Relaxed structures from a DFT study of an adlayer of CH on Ir(211)

They can include metastable forms and reference structures, such as a clean host or a free molecule. Learned potentials proposed many of the starting structures, and made any amorphous part.

A slab (C12H12Ir72), relaxed in rev-vdW-DF2 with the first 36 atoms held:
96
Lattice="10.5678 0 0 -2.1136 10.3543 0 0 0 25" pbc="T T F"
Ir 9.511 0.863 6
Ir 7.397 2.589 6
Ir 5.284 4.314 6
Ir 3.17 6.04 6
Ir 1.057 7.766 6
Ir -1.057 9.492 6
Ir 3.523 0 6.788
Ir 1.409 1.726 6.788
Ir -0.705 3.451 6.788
Ir 7.75 5.177 6.788
Ir 5.636 6.903 6.788
Ir 3.523 8.629 6.788
Ir 5.988 0.863 7.575
Ir 3.875 2.589 7.575
Ir 1.761 4.314 7.575
Ir -0.352 6.04 7.575
Ir 8.102 7.766 7.575
Ir 5.988 9.492 7.575
Ir 0 0 8.363
Ir 8.454 1.726 8.363
Ir 6.341 3.451 8.363
Ir 4.227 5.177 8.363
Ir 2.114 6.903 8.363
Ir 0 8.629 8.363
Ir 2.466 0.863 9.151
Ir 0.352 2.589 9.151
Ir 8.806 4.314 9.151
Ir 6.693 6.04 9.151
Ir 4.579 7.766 9.151
Ir 2.466 9.492 9.151
Ir 7.045 0 9.938
Ir 4.932 1.726 9.938
Ir 2.818 3.451 9.938
Ir 0.705 5.177 9.938
Ir -1.409 6.903 9.938
Ir 7.045 8.629 9.938
Ir 9.515 0.868 10.698
Ir 7.398 2.59 10.7
Ir 5.286 4.32 10.706
Ir 3.172 6.042 10.702
Ir 1.062 7.769 10.706
Ir -1.056 9.493 10.7
Ir 1.404 1.732 11.463
Ir -0.697 3.448 11.463
Ir 7.743 5.179 11.464
Ir 5.63 6.895 11.484
Ir 3.516 8.621 11.484
Ir 1.412 10.348 11.464
Ir 5.993 0.863 12.272
Ir 3.857 2.578 12.305
Ir 1.764 4.317 12.275
Ir -0.359 6.021 12.305
Ir 8.101 7.77 12.272
Ir 5.991 9.495 12.269
Ir 8.416 1.671 13.135
Ir 6.306 3.396 13.131
Ir 4.181 5.134 13.147
Ir 2.081 6.85 13.147
Ir -0.047 8.584 13.131
Ir 8.409 10.306 13.135
Ir 2.431 0.84 13.874
Ir 8.791 4.275 13.873
Ir 0.338 2.571 13.99
Ir 6.7 6.001 13.997
Ir 4.554 7.734 13.99
Ir 2.426 9.49 13.997
Ir 7.03 0.002 14.647
Ir 7.05 8.614 14.647
Ir 4.907 1.767 14.707
Ir 2.836 3.437 14.715
Ir 0.687 5.192 14.715
Ir -1.363 6.887 14.707
C 0.66 0.766 14.834
C 9.073 2.526 14.833
C 7.022 4.202 14.827
C 4.869 5.936 14.848
C 2.729 7.683 14.848
C 0.599 9.447 14.827
C 5.343 0.114 15.704
C 1.127 3.538 15.719
C 7.496 6.982 15.704
C 5.36 8.722 15.686
H 0.454 0.467 15.868
H 8.821 2.264 15.868
H 6.818 3.893 15.858
H 4.629 5.665 15.882
H 2.512 7.394 15.882
H 0.338 9.185 15.858
C 4.007 2.765 16.075
C -0.206 6.205 16.076
H 0.85 3.198 16.726
H 7.207 6.663 16.714
H 5.088 8.389 16.697
H 2.975 10.121 16.715
H 4.029 2.784 17.177
H -0.192 6.23 17.176

A slab (C12H12Ir72), relaxed in rev-vdW-DF2 with the first 36 atoms held:
96
Lattice="10.5678 0 0 -2.1136 10.3543 0 0 0 25" pbc="T T F"
Ir 9.511 0.863 6
Ir 7.397 2.589 6
Ir 5.284 4.314 6
Ir 3.17 6.04 6
Ir 1.057 7.766 6
Ir -1.057 9.492 6
Ir 3.523 0 6.788
Ir 1.409 1.726 6.788
Ir -0.705 3.451 6.788
Ir 7.75 5.177 6.788
Ir 5.636 6.903 6.788
Ir 3.523 8.629 6.788
Ir 5.988 0.863 7.575
Ir 3.875 2.589 7.575
Ir 1.761 4.314 7.575
Ir -0.352 6.04 7.575
Ir 8.102 7.766 7.575
Ir 5.988 9.492 7.575
Ir 0 0 8.363
Ir 8.454 1.726 8.363
Ir 6.341 3.451 8.363
Ir 4.227 5.177 8.363
Ir 2.114 6.903 8.363
Ir 0 8.629 8.363
Ir 2.466 0.863 9.151
Ir 0.352 2.589 9.151
Ir 8.806 4.314 9.151
Ir 6.693 6.04 9.151
Ir 4.579 7.766 9.151
Ir 2.466 9.492 9.151
Ir 7.045 0 9.938
Ir 4.932 1.726 9.938
Ir 2.818 3.451 9.938
Ir 0.705 5.177 9.938
Ir -1.409 6.903 9.938
Ir 7.045 8.629 9.938
Ir 9.514 0.864 10.707
Ir 7.398 2.591 10.701
Ir 5.287 4.318 10.7
Ir 3.171 6.04 10.707
Ir 1.058 7.77 10.707
Ir -1.054 9.492 10.703
Ir 9.862 3.451 11.449
Ir 1.409 1.719 11.468
Ir 7.746 5.18 11.467
Ir 5.638 6.893 11.463
Ir 3.51 8.623 11.468
Ir 1.4 10.343 11.485
Ir 5.983 0.871 12.272
Ir 3.877 2.585 12.272
Ir 1.751 4.302 12.304
Ir -0.368 6.03 12.303
Ir 8.106 7.763 12.275
Ir 5.981 9.475 12.304
Ir 8.405 1.682 13.14
Ir 6.298 3.399 13.143
Ir 4.197 5.116 13.138
Ir -0.051 8.585 13.15
Ir 8.42 10.298 13.142
Ir 2.068 6.851 13.151
Ir 0.316 2.593 13.879
Ir 8.806 4.287 13.878
Ir 4.568 7.734 13.871
Ir 2.43 0.858 13.973
Ir 6.688 6.02 13.972
Ir 2.466 9.461 13.99
Ir 4.921 1.717 14.645
Ir 2.784 3.49 14.705
Ir -1.381 6.874 14.71
Ir 7.031 8.649 14.71
Ir 4.976 10.342 14.708
C 0.606 0.839 14.825
C 9.119 2.548 14.825
C 7.026 4.22 14.828
Ir 0.727 5.212 14.789
C 4.863 5.99 14.825
C 2.807 7.672 14.833
C 0.633 9.413 14.843
C 5.376 0.087 15.698
C 3.226 1.826 15.685
C 7.468 6.986 15.7
H 0.368 0.569 15.859
H 8.875 2.261 15.854
H 6.818 3.929 15.865
H 4.622 5.722 15.859
H 2.604 7.379 15.868
H 0.397 9.146 15.879
C 1.945 4.472 16.096
C -0.242 6.257 16.096
C 6.147 9.671 16.07
H 2.964 1.477 16.693
H 7.194 6.64 16.705
H 2.969 10.122 16.708
H 2.007 4.538 17.193
H -0.182 6.333 17.193
H 6.173 9.709 17.17

A slab (C14H14Ir72), relaxed in rev-vdW-DF2 with the first 36 atoms held:
100
Lattice="10.5678 0 0 -2.1136 10.3543 0 0 0 25" pbc="T T F"
Ir 9.511 0.863 6
Ir 7.397 2.589 6
Ir 5.284 4.314 6
Ir 3.17 6.04 6
Ir 1.057 7.766 6
Ir -1.057 9.492 6
Ir 3.523 0 6.788
Ir 1.409 1.726 6.788
Ir -0.705 3.451 6.788
Ir 7.75 5.177 6.788
Ir 5.636 6.903 6.788
Ir 3.523 8.629 6.788
Ir 5.988 0.863 7.575
Ir 3.875 2.589 7.575
Ir 1.761 4.314 7.575
Ir -0.352 6.04 7.575
Ir 8.102 7.766 7.575
Ir 5.988 9.492 7.575
Ir 0 0 8.363
Ir 8.454 1.726 8.363
Ir 6.341 3.451 8.363
Ir 4.227 5.177 8.363
Ir 2.114 6.903 8.363
Ir 0 8.629 8.363
Ir 2.466 0.863 9.151
Ir 0.352 2.589 9.151
Ir 8.806 4.314 9.151
Ir 6.693 6.04 9.151
Ir 4.579 7.766 9.151
Ir 2.466 9.492 9.151
Ir 7.045 0 9.938
Ir 4.932 1.726 9.938
Ir 2.818 3.451 9.938
Ir 0.705 5.177 9.938
Ir -1.409 6.903 9.938
Ir 7.045 8.629 9.938
Ir 9.508 0.857 10.696
Ir 7.392 2.585 10.696
Ir 5.276 4.317 10.707
Ir 3.163 6.027 10.721
Ir 1.046 7.756 10.721
Ir -1.052 9.485 10.707
Ir 1.404 1.718 11.476
Ir 9.851 3.437 11.479
Ir 7.743 5.17 11.476
Ir 5.626 6.917 11.468
Ir 3.513 8.617 11.486
Ir 1.425 10.348 11.468
Ir 5.981 0.85 12.241
Ir 5.978 9.482 12.241
Ir 3.886 2.589 12.296
Ir 1.77 4.319 12.298
Ir -0.35 6.05 12.298
Ir 8.1 7.777 12.296
Ir 10.52 0.063 13.092
Ir 6.412 3.418 13.092
Ir 4.223 5.108 13.125
Ir 2.071 6.851 13.135
Ir -0.068 8.611 13.126
Ir 8.45 1.72 13.228
Ir 2.416 0.89 13.852
Ir 0.406 2.671 13.907
Ir 8.876 4.383 13.907
Ir 6.729 5.997 13.852
Ir 4.584 7.686 13.974
Ir 2.386 9.48 13.974
Ir 7.046 0.001 14.719
C 9.292 0.465 14.728
C 7.052 2.294 14.728
Ir 5.045 1.757 14.771
C 4.989 5.879 14.821
C 2.749 7.681 14.833
Ir 7.053 8.745 14.771
C 0.535 9.516 14.821
Ir 2.931 3.438 14.972
Ir 0.78 5.27 15.018
Ir 9.122 7.011 14.973
C 1.619 1.923 15.36
C -0.486 3.719 15.371
C 7.901 5.422 15.359
H 9.606 0.955 15.656
H 7.469 2.701 15.656
C 5.285 8.606 15.687
C 3.147 10.351 15.687
H 4.822 5.637 15.875
H 2.573 7.465 15.89
H 0.331 9.304 15.875
C 4.375 2.923 16.115
C 2.235 4.791 16.144
C 0.019 6.599 16.144
C 8.325 8.318 16.118
H 1.323 1.59 16.365
H 9.791 3.364 16.371
H 7.634 5.065 16.365
H 5.009 8.302 16.705
H 2.905 10.021 16.705
H 4.688 3.234 17.126
H 2.567 5.155 17.132
H 0.31 6.996 17.133
H 8.56 8.68 17.133

A slab (C14H14Ir72), relaxed in rev-vdW-DF2 with the first 36 atoms held:
100
Lattice="10.5678 0 0 -2.1136 10.3543 0 0 0 25" pbc="T T F"
Ir 9.511 0.863 6
Ir 7.397 2.589 6
Ir 5.284 4.314 6
Ir 3.17 6.04 6
Ir 1.057 7.766 6
Ir -1.057 9.492 6
Ir 3.523 0 6.788
Ir 1.409 1.726 6.788
Ir -0.705 3.451 6.788
Ir 7.75 5.177 6.788
Ir 5.636 6.903 6.788
Ir 3.523 8.629 6.788
Ir 5.988 0.863 7.575
Ir 3.875 2.589 7.575
Ir 1.761 4.314 7.575
Ir -0.352 6.04 7.575
Ir 8.102 7.766 7.575
Ir 5.988 9.492 7.575
Ir 0 0 8.363
Ir 8.454 1.726 8.363
Ir 6.341 3.451 8.363
Ir 4.227 5.177 8.363
Ir 2.114 6.903 8.363
Ir 0 8.629 8.363
Ir 2.466 0.863 9.151
Ir 0.352 2.589 9.151
Ir 8.806 4.314 9.151
Ir 6.693 6.04 9.151
Ir 4.579 7.766 9.151
Ir 2.466 9.492 9.151
Ir 7.045 0 9.938
Ir 4.932 1.726 9.938
Ir 2.818 3.451 9.938
Ir 0.705 5.177 9.938
Ir -1.409 6.903 9.938
Ir 7.045 8.629 9.938
Ir 9.503 0.857 10.703
Ir 7.397 2.58 10.696
Ir 5.285 4.332 10.691
Ir 3.162 6.03 10.724
Ir 1.051 7.751 10.707
Ir -1.054 9.479 10.716
Ir 1.409 1.722 11.478
Ir 9.852 3.429 11.483
Ir 7.74 5.168 11.477
Ir 5.621 6.921 11.471
Ir 3.52 8.619 11.47
Ir 1.428 10.344 11.477
Ir 5.986 0.849 12.231
Ir 3.915 2.606 12.267
Ir 1.771 4.322 12.294
Ir -0.349 6.059 12.299
Ir 8.083 7.743 12.294
Ir 5.996 9.49 12.251
Ir 6.414 3.402 13.093
Ir 4.218 5.115 13.108
Ir 2.047 6.879 13.124
Ir -0.051 8.627 13.146
Ir 10.54 0.007 13.251
Ir 8.469 1.705 13.256
Ir 2.452 0.931 13.844
Ir 6.698 5.979 13.844
Ir 0.405 2.712 13.919
Ir 8.864 4.38 13.903
Ir 2.401 9.488 13.884
Ir 4.53 7.677 14.005
C -0.714 9.8 14.62
Ir 6.98 0.027 14.739
Ir 4.972 1.761 14.712
C 7.032 2.266 14.734
C 9.217 0.442 14.791
C 4.963 5.876 14.827
C 2.663 7.74 14.83
Ir 6.93 8.703 14.819
Ir 2.932 3.534 14.983
Ir 0.744 5.313 15.018
Ir 9.046 6.994 14.992
C 1.66 2.013 15.347
C -0.493 3.742 15.379
C 7.861 5.382 15.354
C 3.019 10.342 15.626
H 9.53 0.917 15.728
H 7.419 2.694 15.666
C 5.165 8.627 15.726
H -0.884 9.67 15.689
H 4.811 5.631 15.882
H 2.474 7.553 15.891
C 4.381 2.951 16.081
C -0.015 6.651 16.135
C 2.213 4.862 16.153
C 8.028 8.063 16.229
H 1.372 1.643 16.343
H 9.786 3.388 16.38
H 7.584 5.017 16.354
H 2.77 10.01 16.641
H 4.855 8.341 16.74
H 4.742 3.227 17.087
H 2.534 5.242 17.139
H 0.293 7.076 17.106
H 8.013 8.115 17.331

A slab (C14H14Ir72), relaxed in rev-vdW-DF2 with the first 36 atoms held:
100
Lattice="10.5678 0 0 -2.1136 10.3543 0 0 0 25" pbc="T T F"
Ir 9.511 0.863 6
Ir 7.397 2.589 6
Ir 5.284 4.314 6
Ir 3.17 6.04 6
Ir 1.057 7.766 6
Ir -1.057 9.492 6
Ir 3.523 0 6.788
Ir 1.409 1.726 6.788
Ir -0.705 3.451 6.788
Ir 7.75 5.177 6.788
Ir 5.636 6.903 6.788
Ir 3.523 8.629 6.788
Ir 5.988 0.863 7.575
Ir 3.875 2.589 7.575
Ir 1.761 4.314 7.575
Ir -0.352 6.04 7.575
Ir 8.102 7.766 7.575
Ir 5.988 9.492 7.575
Ir 0 0 8.363
Ir 8.454 1.726 8.363
Ir 6.341 3.451 8.363
Ir 4.227 5.177 8.363
Ir 2.114 6.903 8.363
Ir 0 8.629 8.363
Ir 2.466 0.863 9.151
Ir 0.352 2.589 9.151
Ir 8.806 4.314 9.151
Ir 6.693 6.04 9.151
Ir 4.579 7.766 9.151
Ir 2.466 9.492 9.151
Ir 7.045 0 9.938
Ir 4.932 1.726 9.938
Ir 2.818 3.451 9.938
Ir 0.705 5.177 9.938
Ir -1.409 6.903 9.938
Ir 7.045 8.629 9.938
Ir 9.501 0.857 10.698
Ir 7.404 2.578 10.725
Ir 5.285 4.308 10.706
Ir 3.169 6.038 10.698
Ir 1.068 7.766 10.689
Ir -1.049 9.494 10.703
Ir 1.391 1.723 11.492
Ir 9.849 3.45 11.464
Ir 7.754 5.165 11.45
Ir 5.612 6.907 11.455
Ir 3.53 8.622 11.468
Ir 1.418 10.346 11.487
Ir 6.008 0.858 12.308
Ir 3.883 2.602 12.293
Ir 1.755 4.354 12.285
Ir -0.354 6.066 12.27
Ir 8.068 7.714 12.278
Ir 5.977 9.485 12.264
Ir 6.31 3.374 13.128
Ir 4.175 5.115 13.119
Ir 2.039 6.913 13.1
Ir -0.065 8.605 13.134
Ir 8.424 10.319 13.225
Ir 8.507 1.692 13.267
Ir 6.625 5.999 13.832
Ir 0.446 2.658 13.887
Ir 8.802 4.37 13.922
Ir 2.433 9.532 13.859
Ir 2.499 0.911 14.001
Ir 4.482 7.717 13.974
C -0.785 9.761 14.602
Ir 0.763 5.223 14.709
Ir 9.119 6.921 14.706
C 9.207 0.261 14.784
C 6.98 4.268 14.795
C 4.867 5.926 14.818
C 2.626 7.795 14.813
Ir 6.964 8.534 14.796
Ir 4.978 10.302 14.798
C 9.272 2.692 14.863
Ir 5.061 1.752 15.01
Ir 2.919 3.552 15.015
C 3.803 0.21 15.401
C 1.598 2.067 15.411
H 9.62 0.667 15.711
C -0.97 5.265 15.671
C 5.198 8.533 15.74
H -0.975 9.557 15.657
H 9.05 2.489 15.918
H 6.807 4.053 15.855
H 4.722 5.688 15.875
H 2.37 7.556 15.85
C 6.481 1.155 16.146
C 1.99 4.856 16.102
C 8.046 7.641 16.122
C 4.323 3.067 16.202
H 1.288 1.729 16.411
H 1.415 10.196 16.398
H 9.321 4.911 16.673
H 4.904 8.201 16.744
H 2.113 5.182 17.149
H 6.792 1.421 17.171
H 4.607 3.396 17.217
H 7.893 7.378 17.181

A slab (C14H14Ir72), relaxed in rev-vdW-DF2 with the first 36 atoms held:
100
Lattice="10.5678 0 0 -2.1136 10.3543 0 0 0 25" pbc="T T F"
Ir 9.511 0.863 6
Ir 7.397 2.589 6
Ir 5.284 4.314 6
Ir 3.17 6.04 6
Ir 1.057 7.766 6
Ir -1.057 9.492 6
Ir 3.523 0 6.788
Ir 1.409 1.726 6.788
Ir -0.705 3.451 6.788
Ir 7.75 5.177 6.788
Ir 5.636 6.903 6.788
Ir 3.523 8.629 6.788
Ir 5.988 0.863 7.575
Ir 3.875 2.589 7.575
Ir 1.761 4.314 7.575
Ir -0.352 6.04 7.575
Ir 8.102 7.766 7.575
Ir 5.988 9.492 7.575
Ir 0 0 8.363
Ir 8.454 1.726 8.363
Ir 6.341 3.451 8.363
Ir 4.227 5.177 8.363
Ir 2.114 6.903 8.363
Ir 0 8.629 8.363
Ir 2.466 0.863 9.151
Ir 0.352 2.589 9.151
Ir 8.806 4.314 9.151
Ir 6.693 6.04 9.151
Ir 4.579 7.766 9.151
Ir 2.466 9.492 9.151
Ir 7.045 0 9.938
Ir 4.932 1.726 9.938
Ir 2.818 3.451 9.938
Ir 0.705 5.177 9.938
Ir -1.409 6.903 9.938
Ir 7.045 8.629 9.938
Ir 9.507 0.867 10.69
Ir 7.392 2.587 10.695
Ir 5.286 4.31 10.711
Ir 3.161 6.034 10.721
Ir 1.047 7.769 10.705
Ir -1.059 9.489 10.718
Ir 3.53 8.632 11.449
Ir 1.402 1.731 11.491
Ir 9.842 3.457 11.476
Ir 7.752 5.171 11.47
Ir 5.631 6.889 11.475
Ir 1.402 10.343 11.5
Ir -0.341 6.042 12.249
Ir 5.987 9.483 12.242
Ir 6.014 0.864 12.283
Ir 3.891 2.594 12.296
Ir 1.753 4.327 12.292
Ir 8.087 7.737 12.261
Ir 8.555 1.707 13.094
Ir 6.339 3.376 13.105
Ir 4.158 5.113 13.113
Ir 2.094 6.923 13.108
Ir 8.424 10.302 13.221
Ir -0.017 8.556 13.332
Ir 0.42 2.641 13.824
Ir 8.815 4.217 13.903
Ir 4.546 7.769 13.911
Ir 2.481 9.573 13.876
Ir 2.497 0.918 14.023
Ir 6.6 5.946 13.966
C 9.19 0.541 14.728
Ir 9.042 6.793 14.735
Ir 6.983 8.585 14.686
C -0.829 9.82 14.657
Ir 7.145 0.085 14.766
C 7.034 4.142 14.819
Ir 0.675 5.308 14.753
C 4.787 5.958 14.816
C 2.773 7.845 14.802
Ir 5.026 1.82 15
Ir 2.822 3.606 15.01
C 0.308 7.397 15.078
C 3.826 0.25 15.415
C 1.529 2.1 15.386
H 9.606 0.958 15.653
C 9.47 5.023 15.666
C 7.333 6.903 15.71
C 5.221 8.668 15.66
H -1.057 9.598 15.706
H 2.62 7.559 15.847
H 6.866 3.934 15.88
H 4.576 5.798 15.877
H 0.691 7.894 15.975
C 6.506 1.283 16.098
C 1.976 4.927 16.107
C 4.282 3.145 16.161
H 1.199 1.767 16.381
H 1.456 10.237 16.419
H 9.216 4.716 16.687
H 7.002 6.563 16.7
H 4.933 8.324 16.662
H 6.871 1.6 17.091
H 2.19 5.312 17.119
H 4.591 3.513 17.155

A slab (C15H15Ir72), relaxed in rev-vdW-DF2 with the first 36 atoms held:
102
Lattice="10.5678 0 0 -2.1136 10.3543 0 0 0 25" pbc="T T F"
Ir 9.511 0.863 6
Ir 7.397 2.589 6
Ir 5.284 4.314 6
Ir 3.17 6.04 6
Ir 1.057 7.766 6
Ir -1.057 9.492 6
Ir 3.523 0 6.788
Ir 1.409 1.726 6.788
Ir -0.705 3.451 6.788
Ir 7.75 5.177 6.788
Ir 5.636 6.903 6.788
Ir 3.523 8.629 6.788
Ir 5.988 0.863 7.575
Ir 3.875 2.589 7.575
Ir 1.761 4.314 7.575
Ir -0.352 6.04 7.575
Ir 8.102 7.766 7.575
Ir 5.988 9.492 7.575
Ir 0 0 8.363
Ir 8.454 1.726 8.363
Ir 6.341 3.451 8.363
Ir 4.227 5.177 8.363
Ir 2.114 6.903 8.363
Ir 0 8.629 8.363
Ir 2.466 0.863 9.151
Ir 0.352 2.589 9.151
Ir 8.806 4.314 9.151
Ir 6.693 6.04 9.151
Ir 4.579 7.766 9.151
Ir 2.466 9.492 9.151
Ir 7.045 0 9.938
Ir 4.932 1.726 9.938
Ir 2.818 3.451 9.938
Ir 0.705 5.177 9.938
Ir -1.409 6.903 9.938
Ir 7.045 8.629 9.938
Ir 9.521 0.859 10.703
Ir 7.4 2.587 10.708
Ir 5.281 4.311 10.704
Ir 3.169 6.043 10.708
Ir 1.052 7.774 10.703
Ir -1.065 9.481 10.727
Ir -0.702 3.463 11.445
Ir 3.533 8.633 11.445
Ir 1.396 1.708 11.498
Ir 7.748 5.172 11.472
Ir 5.632 6.901 11.472
Ir 1.395 10.338 11.498
Ir -0.339 6.043 12.249
Ir 5.989 9.505 12.249
Ir 6.008 0.85 12.293
Ir 3.879 2.594 12.291
Ir 1.745 4.331 12.293
Ir 8.078 7.736 12.268
Ir 8.48 1.717 13.069
Ir 6.295 3.354 13.098
Ir 4.141 5.113 13.098
Ir 2.1 6.926 13.069
Ir -0.023 8.548 13.351
Ir 8.38 10.316 13.351
Ir 0.421 2.61 13.857
Ir 8.813 4.275 13.915
Ir 6.582 5.905 13.922
Ir 4.539 7.765 13.915
Ir 2.473 9.563 13.857
Ir 2.514 0.922 14.03
Ir 9.027 6.811 14.73
Ir 6.982 8.481 14.73
C -0.789 9.819 14.688
Ir 7.234 0.05 14.799
C 9.239 2.539 14.783
C 6.982 4.145 14.799
Ir 0.715 5.372 14.799
C 4.778 5.945 14.799
C 2.754 7.834 14.783
Ir 5.072 1.769 15.003
Ir 2.833 3.598 15.004
C 9.319 0.023 15.142
C 0.272 7.41 15.142
C 3.846 0.229 15.415
C 1.569 2.089 15.415
C 9.51 5.098 15.689
C 7.307 6.792 15.707
C 5.207 8.612 15.689
H -0.98 9.586 15.742
H 9.002 2.317 15.826
H 2.584 7.558 15.826
H 6.859 3.919 15.861
H 4.582 5.779 15.861
H 9.759 0.475 16.038
H 0.627 7.931 16.038
C 6.543 1.244 16.117
C 4.319 3.132 16.123
C 2.024 4.934 16.117
H 1.249 1.752 16.412
H 1.467 10.203 16.412
H 9.241 4.755 16.696
H 6.997 6.412 16.688
H 4.925 8.279 16.696
H 6.858 1.562 17.127
H 4.645 3.531 17.101
H 2.272 5.306 17.127

A slab (C15H15Ir72), relaxed in rev-vdW-DF2 with the first 36 atoms held:
102
Lattice="10.5678 0 0 -2.1136 10.3543 0 0 0 25" pbc="T T F"
Ir 9.511 0.863 6
Ir 7.397 2.589 6
Ir 5.284 4.314 6
Ir 3.17 6.04 6
Ir 1.057 7.766 6
Ir -1.057 9.492 6
Ir 3.523 0 6.788
Ir 1.409 1.726 6.788
Ir -0.705 3.451 6.788
Ir 7.75 5.177 6.788
Ir 5.636 6.903 6.788
Ir 3.523 8.629 6.788
Ir 5.988 0.863 7.575
Ir 3.875 2.589 7.575
Ir 1.761 4.314 7.575
Ir -0.352 6.04 7.575
Ir 8.102 7.766 7.575
Ir 5.988 9.492 7.575
Ir 0 0 8.363
Ir 8.454 1.726 8.363
Ir 6.341 3.451 8.363
Ir 4.227 5.177 8.363
Ir 2.114 6.903 8.363
Ir 0 8.629 8.363
Ir 2.466 0.863 9.151
Ir 0.352 2.589 9.151
Ir 8.806 4.314 9.151
Ir 6.693 6.04 9.151
Ir 4.579 7.766 9.151
Ir 2.466 9.492 9.151
Ir 7.045 0 9.938
Ir 4.932 1.726 9.938
Ir 2.818 3.451 9.938
Ir 0.705 5.177 9.938
Ir -1.409 6.903 9.938
Ir 7.045 8.629 9.938
Ir 9.511 0.866 10.697
Ir 7.404 2.577 10.723
Ir 5.273 4.301 10.724
Ir 3.158 6.044 10.723
Ir 1.06 7.767 10.697
Ir -1.056 9.493 10.701
Ir 1.394 1.714 11.492
Ir 9.856 3.454 11.463
Ir 7.743 5.168 11.473
Ir 5.629 6.894 11.473
Ir 3.526 8.622 11.463
Ir 1.401 10.337 11.492
Ir -0.35 6.028 12.238
Ir 8.09 7.751 12.209
Ir 5.977 9.491 12.238
Ir 6.013 0.862 12.291
Ir 3.875 2.589 12.304
Ir 1.756 4.338 12.291
Ir 6.299 3.361 13.127
Ir 4.147 5.118 13.127
Ir 8.512 1.678 13.242
Ir 2.055 6.95 13.242
Ir -0.034 8.642 13.213
Ir -2.093 10.323 13.213
Ir 2.534 0.946 13.939
Ir 0.455 2.63 13.866
Ir 8.798 4.32 13.911
Ir 4.587 7.759 13.911
Ir 2.487 9.601 13.866
Ir 6.62 5.951 13.98
Ir 9.117 6.923 14.682
Ir 7.074 8.592 14.682
Ir 7.099 0.022 14.84
C 9.167 0.33 14.775
C 9.293 2.668 14.85
C 6.987 4.167 14.819
Ir 0.716 5.233 14.839
C 4.799 5.953 14.819
C 0.604 7.322 14.775
C -1.386 9.088 14.767
C 2.869 7.914 14.85
Ir 5.022 1.777 15.052
Ir 2.85 3.55 15.051
C 3.749 0.228 15.389
C 1.587 1.992 15.389
H 9.639 0.689 15.692
C 9.49 5.178 15.675
C 7.368 6.866 15.683
H 0.861 7.856 15.692
C 5.289 8.608 15.676
H -1.026 9.529 15.704
H 9.066 2.471 15.905
H 6.868 3.921 15.879
H 4.581 5.787 15.878
H 2.721 7.652 15.905
C 6.453 1.185 16.192
C 4.296 3.105 16.221
C 1.981 4.831 16.193
H 1.286 1.636 16.385
H 1.346 10.216 16.386
H 9.142 4.87 16.669
H 7.122 6.565 16.708
H 5.057 8.205 16.669
H 6.736 1.441 17.228
H 4.588 3.463 17.224
H 2.173 5.156 17.23

A slab (C15H15Ir72), relaxed in rev-vdW-DF2 with the first 36 atoms held:
102
Lattice="10.5678 0 0 -2.1136 10.3543 0 0 0 25" pbc="T T F"
Ir 9.511 0.863 6
Ir 7.397 2.589 6
Ir 5.284 4.314 6
Ir 3.17 6.04 6
Ir 1.057 7.766 6
Ir -1.057 9.492 6
Ir 3.523 0 6.788
Ir 1.409 1.726 6.788
Ir -0.705 3.451 6.788
Ir 7.75 5.177 6.788
Ir 5.636 6.903 6.788
Ir 3.523 8.629 6.788
Ir 5.988 0.863 7.575
Ir 3.875 2.589 7.575
Ir 1.761 4.314 7.575
Ir -0.352 6.04 7.575
Ir 8.102 7.766 7.575
Ir 5.988 9.492 7.575
Ir 0 0 8.363
Ir 8.454 1.726 8.363
Ir 6.341 3.451 8.363
Ir 4.227 5.177 8.363
Ir 2.114 6.903 8.363
Ir 0 8.629 8.363
Ir 2.466 0.863 9.151
Ir 0.352 2.589 9.151
Ir 8.806 4.314 9.151
Ir 6.693 6.04 9.151
Ir 4.579 7.766 9.151
Ir 2.466 9.492 9.151
Ir 7.045 0 9.938
Ir 4.932 1.726 9.938
Ir 2.818 3.451 9.938
Ir 0.705 5.177 9.938
Ir -1.409 6.903 9.938
Ir 7.045 8.629 9.938
Ir 9.497 0.851 10.732
Ir 7.385 2.573 10.736
Ir 5.275 4.298 10.732
Ir 3.171 6.044 10.689
Ir 1.068 7.78 10.706
Ir -1.053 9.493 10.689
Ir 3.521 0 11.467
Ir 1.399 1.718 11.463
Ir -0.705 3.46 11.465
Ir 7.758 5.179 11.465
Ir 5.63 6.892 11.463
Ir 3.523 8.627 11.467
Ir 5.967 0.837 12.316
Ir 3.866 2.562 12.27
Ir 1.769 4.334 12.254
Ir -0.32 6.08 12.261
Ir 8.12 7.777 12.254
Ir 5.964 9.477 12.27
Ir 2.17 6.893 13.051
Ir -0.021 8.682 13.051
Ir 4.168 5.147 13.212
Ir 8.437 10.29 13.212
Ir 8.373 1.645 13.263
Ir 6.278 3.355 13.263
Ir 2.484 0.875 13.9
Ir 0.358 2.596 13.901
Ir 6.699 6.047 13.901
Ir 4.588 7.787 13.9
Ir 2.417 9.431 13.918
Ir 8.849 4.367 14
C 9.767 1.146 14.607
C 5.51 4.622 14.607
C 7.657 2.906 14.66
Ir 0.811 5.255 14.76
C 2.826 5.591 14.831
Ir -1.354 7.023 14.76
C -1.428 9.065 14.831
Ir 2.795 3.455 14.86
Ir 7.053 8.607 14.86
Ir 4.868 1.663 15.089
Ir 4.883 10.28 15.089
C 3.605 0.103 15.375
C 1.592 1.949 15.363
C -0.379 3.785 15.394
C 8.012 5.563 15.394
C 5.819 7.127 15.363
C 3.607 8.73 15.375
H 9.701 0.986 15.684
H 7.543 2.767 15.735
H 5.367 4.525 15.684
H 3.256 6.116 15.692
H -0.999 9.591 15.692
C 0.268 6.8 15.768
C 4.017 2.96 16.234
C 6.324 9.705 16.234
C 6.213 1.138 16.337
H 1.295 1.6 16.361
H -0.593 3.44 16.415
H 7.716 5.284 16.415
H 5.536 6.766 16.361
H 0.833 7.492 16.417
H 3.312 8.334 16.357
H 1.163 10.089 16.356
H 4.173 3.224 17.295
H 6.552 9.911 17.295
H 6.407 1.375 17.397
